Relaxed structures from a DFT study of one Mn atom on free-standing monolayer 1H-MoTe2 with O in place of one Te of the upper face

They can include metastable forms and reference structures, such as a clean host or a free molecule. Learned potentials proposed many of the starting structures, and made any amorphous part.

A slab (MnMo21OTe41, net moment 3 μB), relaxed in r2SCAN+rVV10:
64
Lattice="15.928 3.0653 0 -10.6187 12.2614 0 0 0 18" pbc="T T F"
Te 5.252 15.275 6.589
Te -1.777 3.016 6.906
Te 5.347 3.07 6.93
Te 12.369 3.056 6.892
Te 0.002 6.087 6.929
Te 3.55 6.111 6.946
Te 10.606 6.122 6.937
Te -5.324 9.184 6.928
Te 1.763 9.155 6.949
Te 5.305 9.174 6.935
Te -3.535 12.247 6.932
Te -0.013 12.227 6.91
Te 3.532 12.214 6.89
Te 7.047 12.255 6.906
Te 1.819 2.996 6.974
Te 8.853 3.049 6.955
Te -3.545 6.096 6.953
Te 7.08 6.126 6.969
Te -1.785 9.168 6.953
Te 8.831 9.195 6.962
Te -7.089 12.3 6.968
Mo 1.485 0.826 8.624
Mo 14.27 3.955 8.606
Mo 5.259 13.417 8.603
Mo 5.375 1.068 8.736
Mo -0.017 4.032 8.708
Mo 3.627 4.085 8.743
Mo 10.64 4.082 8.727
Mo -5.314 7.149 8.741
Mo -1.763 7.109 8.736
Mo 1.764 7.102 8.742
Mo 12.391 7.089 8.729
Mo -7.113 10.196 8.707
Mo -3.57 10.21 8.737
Mo -0.001 10.204 8.73
Mo 3.547 10.2 8.724
Mo 7.034 10.236 8.733
Mo -1.754 13.247 8.734
Mo 1.774 13.264 8.679
Mo 7.092 4.074 8.757
Mo 8.856 7.147 8.753
Mo 5.296 7.157 8.754
O 5.193 15.241 9.652
Te -1.727 2.91 10.485
Te 1.745 2.942 10.459
Te 8.887 3.04 10.528
Te 12.484 3.041 10.468
Te -3.539 6.084 10.521
Te -0.006 6.062 10.527
Te 7.082 6.129 10.544
Te 10.629 6.107 10.543
Te -5.347 9.195 10.528
Te -1.78 9.172 10.517
Te 1.769 9.175 10.52
Te 5.295 9.203 10.549
Te 8.824 9.217 10.529
Te -3.531 12.245 10.542
Te -7.162 12.266 10.459
Te 0.033 12.25 10.518
Te 3.576 12.319 10.466
Te 6.978 12.361 10.486
Te 5.345 3.06 10.573
Te 3.537 6.108 10.554
Mn 0.723 0.362 11.411

A slab (MnMo21OTe41, net moment 5 μB), relaxed in r2SCAN+rVV10:
64
Lattice="15.928 3.0653 0 -10.6187 12.2614 0 0 0 18" pbc="T T F"
Mn -8.628 10.983 6.176
Te -0.039 0.08 7.715
Te -1.81 3.082 8.141
Te 1.775 3.085 8.134
Te 5.333 3.08 8.192
Te 8.863 3.058 8.216
Te 12.399 3.088 8.155
Te -3.561 6.128 8.202
Te -0.02 6.135 8.165
Te 3.527 6.114 8.215
Te 7.088 6.113 8.233
Te 10.611 6.114 8.189
Te 5.287 9.123 8.196
Te 8.861 9.14 8.178
Te -5.326 9.178 8.155
Te -1.781 9.195 8.205
Te 1.745 9.167 8.176
Te 3.558 12.221 8.178
Te 6.982 12.184 8.236
Te -7.091 12.311 8.166
Te -3.532 12.261 8.194
Te 0.004 12.255 8.173
Mo 1.561 0.968 9.818
Mo 14.325 4.04 9.846
Mo 5.265 13.627 9.815
Mo -0.017 4.066 9.93
Mo -7.106 10.225 9.913
Mo 1.785 13.3 9.936
Mo 5.304 1.041 9.977
Mo 3.533 4.042 9.979
Mo 7.086 4.065 10.014
Mo 10.657 4.091 9.987
Mo -1.778 7.134 9.985
Mo 1.73 7.135 9.991
Mo 5.298 7.117 10.017
Mo 8.881 7.135 10.013
Mo 12.372 7.129 9.981
Mo -5.347 7.156 9.987
Mo 3.517 10.132 9.98
Mo 7.093 10.081 9.995
Mo -3.583 10.213 9.978
Mo 0.01 10.222 9.985
Mo -1.755 13.264 9.993
O -0.018 0.102 10.784
Te 6.948 12.329 11.635
Te 1.702 2.945 11.706
Te -1.734 2.967 11.718
Te 12.544 3.081 11.709
Te -7.236 12.28 11.677
Te 3.641 12.337 11.66
Te 5.295 3.044 11.798
Te 8.892 3.047 11.789
Te -3.555 6.119 11.772
Te -0.023 6.079 11.773
Te 3.501 6.084 11.784
Te 7.089 6.112 11.805
Te 10.646 6.105 11.808
Te -5.387 9.221 11.761
Te -1.788 9.197 11.764
Te 1.751 9.179 11.799
Te 5.285 9.167 11.807
Te 8.856 9.179 11.824
Te -3.562 12.256 11.776
Te 0.051 12.275 11.771

A slab (MnMo21OTe41, net moment 5 μB), relaxed in r2SCAN+rVV10:
64
Lattice="15.928 3.0653 0 -10.6187 12.2614 0 0 0 18" pbc="T T F"
Mn 3.208 14.229 6.176
Te -10.527 12.243 7.715
Te 7.095 12.235 8.134
Te -7.042 12.275 8.141
Te 1.786 3.032 8.154
Te -1.812 3.057 8.178
Te 5.301 3.067 8.189
Te 8.797 3.07 8.179
Te 12.372 3.176 8.236
Te -0.006 6.118 8.173
Te 3.528 6.11 8.216
Te 7.061 6.12 8.232
Te -3.551 6.154 8.176
Te 10.568 6.174 8.195
Te -5.294 9.198 8.165
Te -1.763 9.193 8.205
Te 1.768 9.177 8.194
Te 5.312 9.156 8.192
Te 8.841 9.203 8.215
Te 3.59 12.235 8.167
Te -3.529 12.269 8.202
Te -0.005 12.272 8.155
Mo 1.648 0.888 9.846
Mo 14.481 3.941 9.816
Mo 5.369 13.479 9.819
Mo 0.009 4.053 9.935
Mo -7.087 10.23 9.93
Mo 1.791 13.29 9.913
Mo 5.3 1.035 9.98
Mo 3.526 4.039 9.987
Mo 7.05 4.056 10.013
Mo 10.496 4.132 9.995
Mo -1.77 7.128 9.985
Mo 1.747 7.136 9.993
Mo 5.289 7.145 10.014
Mo -5.303 7.183 9.991
Mo 8.826 7.167 10.017
Mo 12.327 7.202 9.98
Mo -3.55 10.221 9.984
Mo 0.019 10.245 9.978
Mo 3.561 10.2 9.977
Mo 7.045 10.234 9.979
Mo -1.746 13.302 9.986
O -10.519 12.214 10.784
Te 12.515 3.133 11.635
Te -1.754 2.928 11.66
Te 1.708 2.91 11.709
Te -7.179 12.267 11.718
Te 3.636 12.375 11.677
Te 7.011 12.367 11.706
Te 5.276 3.042 11.808
Te 8.833 3.055 11.824
Te -3.543 6.143 11.799
Te -0.011 6.067 11.771
Te 3.504 6.089 11.789
Te 7.06 6.119 11.805
Te 10.607 6.155 11.807
Te -5.341 9.229 11.773
Te -1.758 9.198 11.763
Te 1.778 9.206 11.776
Te 5.299 9.206 11.798
Te 8.829 9.24 11.784
Te -3.54 12.268 11.772
Te 0.063 12.303 11.761

A slab (MnMo21OTe41, net moment 3 μB), relaxed in r2SCAN+rVV10:
64
Lattice="15.928 3.0653 0 -10.6187 12.2614 0 0 0 18" pbc="T T F"
Mn 3.28 14.163 6.117
Te 0.011 0.008 7.776
Te -1.766 3.062 8.214
Te 12.39 3.112 8.245
Te 0.009 6.129 8.241
Te -5.3 9.198 8.241
Te 3.573 12.244 8.241
Te -0.017 12.257 8.222
Te 7.072 12.268 8.214
Te 1.793 3.024 8.267
Te 5.322 3.075 8.265
Te 8.839 3.075 8.27
Te -3.536 6.123 8.271
Te 3.54 6.114 8.287
Te 7.076 6.133 8.292
Te 10.593 6.157 8.252
Te -1.768 9.194 8.272
Te 1.769 9.181 8.262
Te 5.31 9.167 8.251
Te 8.837 9.215 8.281
Te -7.099 12.295 8.264
Te -3.548 12.271 8.276
Mo 14.354 3.997 9.894
Mo 5.323 13.5 9.893
Mo 1.602 0.921 9.998
Mo -0.003 4.076 10.017
Mo 10.618 4.122 10.049
Mo 12.386 7.112 10.04
Mo -7.09 10.214 10.014
Mo 0.015 10.239 10.049
Mo 3.561 10.203 10.045
Mo 7.03 10.246 10.045
Mo 1.77 13.286 9.99
Mo 5.302 1.052 10.062
Mo 3.559 4.058 10.068
Mo 7.081 4.082 10.08
Mo -1.748 7.138 10.055
Mo 1.758 7.143 10.065
Mo -5.305 7.171 10.059
Mo 5.303 7.158 10.079
Mo 8.849 7.168 10.075
Mo -3.55 10.218 10.058
Mo -1.748 13.286 10.056
O 0.014 0.009 10.838
Te -1.715 2.939 11.777
Te 1.727 2.963 11.813
Te 12.527 3.089 11.753
Te -3.529 6.104 11.837
Te -5.337 9.217 11.847
Te -1.761 9.197 11.839
Te 1.782 9.21 11.847
Te 8.825 9.244 11.846
Te -7.177 12.271 11.809
Te -3.544 12.269 11.848
Te 0.046 12.287 11.839
Te 3.622 12.37 11.753
Te 6.992 12.383 11.778
Te 5.31 3.059 11.883
Te 8.884 3.067 11.858
Te 0 6.089 11.851
Te 3.523 6.107 11.863
Te 7.081 6.137 11.872
Te 10.63 6.136 11.864
Te 5.301 9.215 11.869

A slab (MnMo21OTe41, net moment 1 μB), relaxed in r2SCAN+rVV10:
64
Lattice="15.928 3.0653 0 -10.6187 12.2614 0 0 0 18" pbc="T T F"
Te 12.198 3.041 7.092
Te -1.809 3.2 7.062
Te 7.151 12.233 7.134
Te 5.241 3.059 7.238
Te 8.762 3.077 7.217
Te 7.021 6.139 7.197
Te -3.537 6.202 7.158
Te 10.587 6.16 7.203
Te -5.268 9.214 7.204
Te -1.725 9.225 7.229
Te 1.805 9.234 7.249
Te 8.844 9.21 7.206
Te -7.098 12.242 7.232
Te -3.543 12.273 7.203
Te 1.73 2.95 7.252
Te 15.765 3.092 7.295
Te 0.014 6.122 7.252
Te 3.506 6.113 7.252
Te 5.293 9.223 7.258
Te 0.013 12.283 7.256
Te 3.625 12.377 7.387
Mo 13.765 4.292 8.852
Mo -0.055 4.016 9.005
Mo 3.464 4.053 9.042
Mo 7.01 4.112 9.013
Mo 10.561 4.089 8.983
Mo -3.533 4.181 8.955
Mo 5.296 7.149 9.031
Mo -5.285 7.164 8.991
Mo -1.79 7.167 9.005
Mo 1.771 7.178 9.043
Mo 8.8 7.156 8.983
Mo -7.057 10.17 9.009
Mo -3.509 10.246 9.01
Mo 0.036 10.24 9.046
Mo 7.105 10.255 9.018
Mo -5.307 13.26 9.021
Mo -1.802 13.29 9.021
Mo 1.754 0.88 9.06
Mo 3.552 10.233 9.069
Mo 5.665 13.264 9.088
Mo 1.69 13.407 9.077
O -10.031 11.958 10.253
Mn 4.097 14.877 10.259
Te 10.605 6.181 10.737
Te 1.688 2.945 10.82
Te -1.844 3.086 10.79
Te 5.259 3.052 10.813
Te 8.778 3.092 10.794
Te -0.019 6.099 10.783
Te 3.515 6.112 10.829
Te 7.06 6.14 10.819
Te -3.543 6.156 10.809
Te -5.262 9.193 10.797
Te -1.752 9.203 10.811
Te 5.339 9.201 10.823
Te 8.872 9.186 10.784
Te -7.044 12.207 10.833
Te -3.542 12.265 10.828
Te -0.03 12.286 10.844
Te 3.626 12.323 10.84
Te 12.217 3.152 10.928
Te 1.782 9.211 10.859
Te 7.242 12.197 10.938

A slab (MnMo21OTe41, net moment 1 μB), relaxed in r2SCAN+rVV10:
64
Lattice="15.928 3.0653 0 -10.6187 12.2614 0 0 0 18" pbc="T T F"
Te 5.271 15.311 7.006
Te -1.781 3.227 7.117
Te 7.207 12.169 7.119
Te 0.024 6.181 7.237
Te -5.266 9.195 7.236
Te -0.082 12.228 7.21
Te 1.753 3.022 7.273
Te 8.842 3.049 7.305
Te 5.29 3.059 7.275
Te -3.541 6.146 7.275
Te 3.538 6.125 7.296
Te 7.085 6.105 7.3
Te 10.617 6.124 7.265
Te -1.764 9.201 7.285
Te 1.77 9.224 7.287
Te 5.311 9.179 7.273
Te 8.859 9.175 7.283
Te -7.137 12.269 7.269
Te -3.574 12.273 7.296
Te 12.411 3.098 7.398
Te 3.583 12.271 7.396
Mo 1.563 0.905 8.995
Mo -0.033 4.139 9.022
Mo 14.334 4.417 8.963
Mo -7.059 10.166 9.023
Mo 5.681 13.279 8.963
Mo 5.25 1.029 9.071
Mo -3.516 4.073 9.053
Mo 3.522 4.058 9.069
Mo 7.055 4.052 9.091
Mo 10.57 4.14 9.099
Mo -1.75 7.145 9.061
Mo 5.325 7.148 9.083
Mo 8.872 7.142 9.08
Mo -5.305 7.176 9.06
Mo 1.758 7.174 9.073
Mo -3.549 10.214 9.071
Mo -0.014 10.246 9.091
Mo 3.563 10.152 9.094
Mo 7.08 10.243 9.056
Mo 1.525 13.146 9.113
Mo -1.778 13.252 9.098
Mn 3.627 14.359 9.301
O 15.911 3.066 9.928
Te 1.688 2.963 10.803
Te 12.434 3.159 10.845
Te -3.538 6.132 10.843
Te 8.853 9.205 10.85
Te -7.224 12.242 10.81
Te 3.647 12.256 10.842
Te 5.264 3.046 10.885
Te 8.835 3.05 10.889
Te -1.724 3.154 10.913
Te 0.013 6.137 10.864
Te 3.525 6.111 10.859
Te 7.088 6.112 10.873
Te 10.636 6.159 10.889
Te -5.305 9.204 10.866
Te -1.782 9.18 10.864
Te 1.764 9.202 10.886
Te 5.34 9.182 10.882
Te -3.603 12.258 10.867
Te 7.171 12.257 10.915
Te -0.102 12.212 10.994

A slab (MnMo21OTe41, net moment 3 μB), relaxed in r2SCAN+rVV10:
64
Lattice="15.928 3.0653 0 -10.6187 12.2614 0 0 0 18" pbc="T T F"
Te 0.08 0.071 6.927
Te 12.005 2.93 6.92
Te -0.215 12.108 7.101
Te 7.174 12.219 7.137
Te 3.568 12.232 7.183
Te -7.055 12.269 7.242
Te 8.726 3.033 7.264
Te -1.725 3.076 7.332
Te 5.273 3.074 7.304
Te -3.532 6.098 7.336
Te 3.541 6.136 7.342
Te 7.076 6.126 7.324
Te 0.016 6.153 7.298
Te 10.624 6.157 7.255
Te -1.809 9.134 7.305
Te -5.299 9.172 7.27
Te 1.748 9.186 7.273
Te 5.321 9.184 7.27
Te 8.843 9.187 7.305
Te -3.621 12.233 7.278
Te 1.768 3.088 7.352
Mn 3.4 14.568 8.36
Mo 1.431 13.141 8.88
Mo 5.603 13.398 8.921
Mo 1.732 0.893 9.015
Mo 10.535 4.114 8.978
Mo -7.091 10.213 9.041
Mo 3.545 10.212 9.031
Mo -1.814 13.211 9.038
Mo 5.271 1.026 9.094
Mo 3.552 4.08 9.131
Mo 7.033 4.064 9.109
Mo -0.004 4.182 9.145
Mo -1.75 7.121 9.121
Mo 8.872 7.144 9.096
Mo 12.396 7.096 9.11
Mo -5.325 7.159 9.092
Mo 1.757 7.188 9.111
Mo 5.322 7.186 9.11
Mo -3.571 10.204 9.086
Mo -0.034 10.217 9.063
Mo 7.054 10.279 9.061
Mo -1.118 1.325 9.278
O -10.383 12.201 9.96
Te 12.555 3.099 10.51
Te 3.566 12.46 10.579
Te 8.867 3.026 10.827
Te 1.745 2.964 10.858
Te 5.298 3.047 10.929
Te -3.564 6.109 10.884
Te 7.086 6.132 10.895
Te 10.627 6.06 10.881
Te 3.541 6.151 10.904
Te -5.341 9.202 10.878
Te -1.787 9.191 10.88
Te 8.816 9.213 10.868
Te 1.783 9.27 10.868
Te 5.293 9.265 10.874
Te -7.14 12.237 10.875
Te -0.064 12.24 10.893
Te -3.575 12.251 10.876
Te 7.071 12.328 10.893
Te 0.033 6.194 10.955
Te -1.731 3.195 11.08

A slab (MnMo21OTe41, net moment 1 μB), relaxed in r2SCAN+rVV10:
64
Lattice="15.928 3.0653 0 -10.6187 12.2614 0 0 0 18" pbc="T T F"
Te 11.868 2.817 6.717
Te 0.019 0.032 7.186
Te -0.091 12.139 7.329
Te -7.012 12.229 7.321
Te 3.616 12.251 7.313
Te 8.69 3.047 7.369
Te -3.516 6.124 7.442
Te 0.002 6.133 7.449
Te 7.02 6.108 7.428
Te 10.603 6.177 7.37
Te -5.296 9.162 7.396
Te -1.786 9.15 7.434
Te 1.768 9.161 7.417
Te 5.3 9.162 7.408
Te 8.836 9.186 7.411
Te -3.583 12.229 7.401
Te 7.106 12.246 7.365
Te 5.233 3.053 7.457
Te 3.504 6.079 7.48
Te -1.776 3.008 7.598
Te 1.707 3.003 7.598
Mn 13.594 3.546 8.29
Mo 1.747 13.324 8.943
Mo 10.629 4.046 9.007
Mo -1.79 13.255 9.149
Mo 5.38 13.403 9.092
Mo 1.856 0.737 9.187
Mo 7.02 4.07 9.235
Mo -5.312 7.141 9.21
Mo 5.279 7.146 9.241
Mo 8.809 7.125 9.191
Mo -7.064 10.219 9.173
Mo -3.554 10.203 9.212
Mo -0.001 10.19 9.204
Mo 3.542 10.244 9.166
Mo 7.062 10.228 9.189
Mo -5.341 13.247 9.223
Mo 3.527 4.053 9.299
Mo -0.08 4.223 9.345
Mo -1.754 7.145 9.267
Mo 1.761 7.155 9.261
Mo 12.323 7.181 9.258
Mo -0.709 1.392 9.729
O -10.28 12.088 10.265
Te 12.664 3.175 10.699
Te 3.554 12.408 10.833
Te 8.925 3.057 10.909
Te 10.577 6.027 10.937
Te 0.082 12.333 10.885
Te 1.681 2.877 10.987
Te 7.06 6.121 11.024
Te -3.578 6.16 11.043
Te -5.33 9.183 10.996
Te -1.771 9.224 11.025
Te 5.286 9.235 10.993
Te 8.821 9.181 10.984
Te 1.797 9.252 11.01
Te -3.52 12.259 10.992
Te 7.04 12.315 10.951
Te 5.3 3.017 11.061
Te 3.523 6.119 11.067
Te 0.018 6.224 11.134
Te -7.052 12.177 11.072
Te -1.829 3.277 11.283

A slab (MnMo21OTe41, net moment 3 μB), relaxed in r2SCAN+rVV10:
64
Lattice="15.928 3.0653 0 -10.6187 12.2614 0 0 0 18" pbc="T T F"
Te 0.012 0.055 6.59
Te -1.778 3.073 6.89
Te 1.8 3.067 6.893
Te 5.336 3.06 6.938
Te 12.428 3.076 6.906
Te -3.543 6.133 6.95
Te 0.005 6.137 6.91
Te 10.63 6.122 6.935
Te 5.322 9.14 6.93
Te -5.318 9.193 6.929
Te 1.783 9.178 6.933
Te 8.855 9.174 6.945
Te -7.088 12.271 6.906
Te 0.026 12.259 6.929
Te 8.885 3.059 6.962
Te 3.55 6.115 6.954
Te 7.101 6.111 6.97
Te -1.758 9.201 6.953
Te 3.607 12.231 6.969
Te 7.025 12.232 6.974
Te -3.537 12.262 6.954
Mo 1.628 0.972 8.605
Mo 14.326 4.043 8.604
Mo 5.313 13.606 8.625
Mo 5.282 1.03 8.729
Mo 0.008 4.072 8.679
Mo 3.553 4.052 8.728
Mo 10.685 4.095 8.734
Mo -1.753 7.138 8.73
Mo 1.758 7.136 8.735
Mo 12.398 7.129 8.725
Mo -5.322 7.159 8.742
Mo 3.574 10.118 8.736
Mo 7.062 10.121 8.742
Mo -7.087 10.238 8.707
Mo -3.551 10.211 8.736
Mo 0.035 10.226 8.737
Mo -1.741 13.269 8.741
Mo 1.797 13.303 8.707
Mo 7.1 4.061 8.754
Mo 5.317 7.127 8.757
Mo 8.887 7.14 8.754
O 0.013 0.123 9.652
Te -1.71 2.982 10.468
Te 1.729 2.974 10.467
Te 5.312 3.047 10.543
Te 8.908 3.055 10.53
Te 12.553 3.082 10.487
Te -3.529 6.118 10.519
Te 0.002 6.086 10.518
Te 3.526 6.09 10.529
Te 7.104 6.107 10.543
Te 10.66 6.117 10.549
Te -5.337 9.212 10.527
Te -1.758 9.194 10.518
Te 1.779 9.176 10.542
Te -7.207 12.279 10.484
Te -3.552 12.262 10.521
Te 0.047 12.273 10.528
Te 3.615 12.311 10.458
Te 7.016 12.321 10.459
Te 5.315 9.147 10.573
Te 8.859 9.187 10.553
Mn 5.304 14.497 11.41

A slab (MnMo21OTe41, net moment 5 μB), relaxed in r2SCAN+rVV10:
64
Lattice="15.928 3.0653 0 -10.6187 12.2614 0 0 0 18" pbc="T T F"
Mn 5.319 13.102 6.218
Te 0.012 0.182 7.659
Te -1.792 3.109 8.107
Te 1.812 3.103 8.113
Te 12.412 3.115 8.095
Te -0.002 6.145 8.129
Te 10.625 6.143 8.149
Te 5.321 9.124 8.127
Te -5.291 9.209 8.129
Te 1.765 9.166 8.142
Te -7.073 12.313 8.096
Te 0 12.272 8.128
Te 5.342 3.085 8.156
Te 8.876 3.074 8.178
Te 3.546 6.126 8.18
Te 7.103 6.121 8.199
Te -3.545 6.154 8.172
Te -1.753 9.212 8.175
Te 8.871 9.169 8.154
Te 3.551 12.204 8.17
Te 7.08 12.21 8.176
Te -3.533 12.277 8.166
Mo 5.312 13.658 9.731
Mo 1.608 0.973 9.79
Mo 14.343 4.046 9.787
Mo 5.291 1.052 9.938
Mo 0.005 4.083 9.897
Mo 10.678 4.115 9.942
Mo 12.385 7.149 9.945
Mo 3.569 10.104 9.937
Mo 7.065 10.11 9.943
Mo 0.044 10.247 9.949
Mo -7.068 10.272 9.886
Mo 1.779 13.334 9.885
Mo 3.562 4.069 9.953
Mo 7.1 4.073 9.977
Mo -1.751 7.15 9.954
Mo 1.746 7.141 9.958
Mo 5.313 7.142 9.977
Mo -5.33 7.186 9.955
Mo 8.895 7.153 9.976
Mo -3.549 10.228 9.952
Mo -1.741 13.282 9.957
O 0.01 0.106 10.73
Te 3.671 12.352 11.575
Te 6.96 12.363 11.575
Te -1.715 2.973 11.672
Te 1.728 2.963 11.673
Te 8.914 3.067 11.749
Te 12.563 3.099 11.663
Te -3.539 6.139 11.737
Te -0.004 6.089 11.745
Te -5.357 9.244 11.735
Te -1.752 9.216 11.732
Te -7.217 12.299 11.663
Te -3.552 12.278 11.738
Te 0.071 12.3 11.735
Te 5.314 3.055 11.767
Te 3.523 6.104 11.754
Te 7.103 6.124 11.763
Te 10.66 6.126 11.771
Te 1.783 9.192 11.759
Te 5.314 9.177 11.782
Te 8.852 9.211 11.77
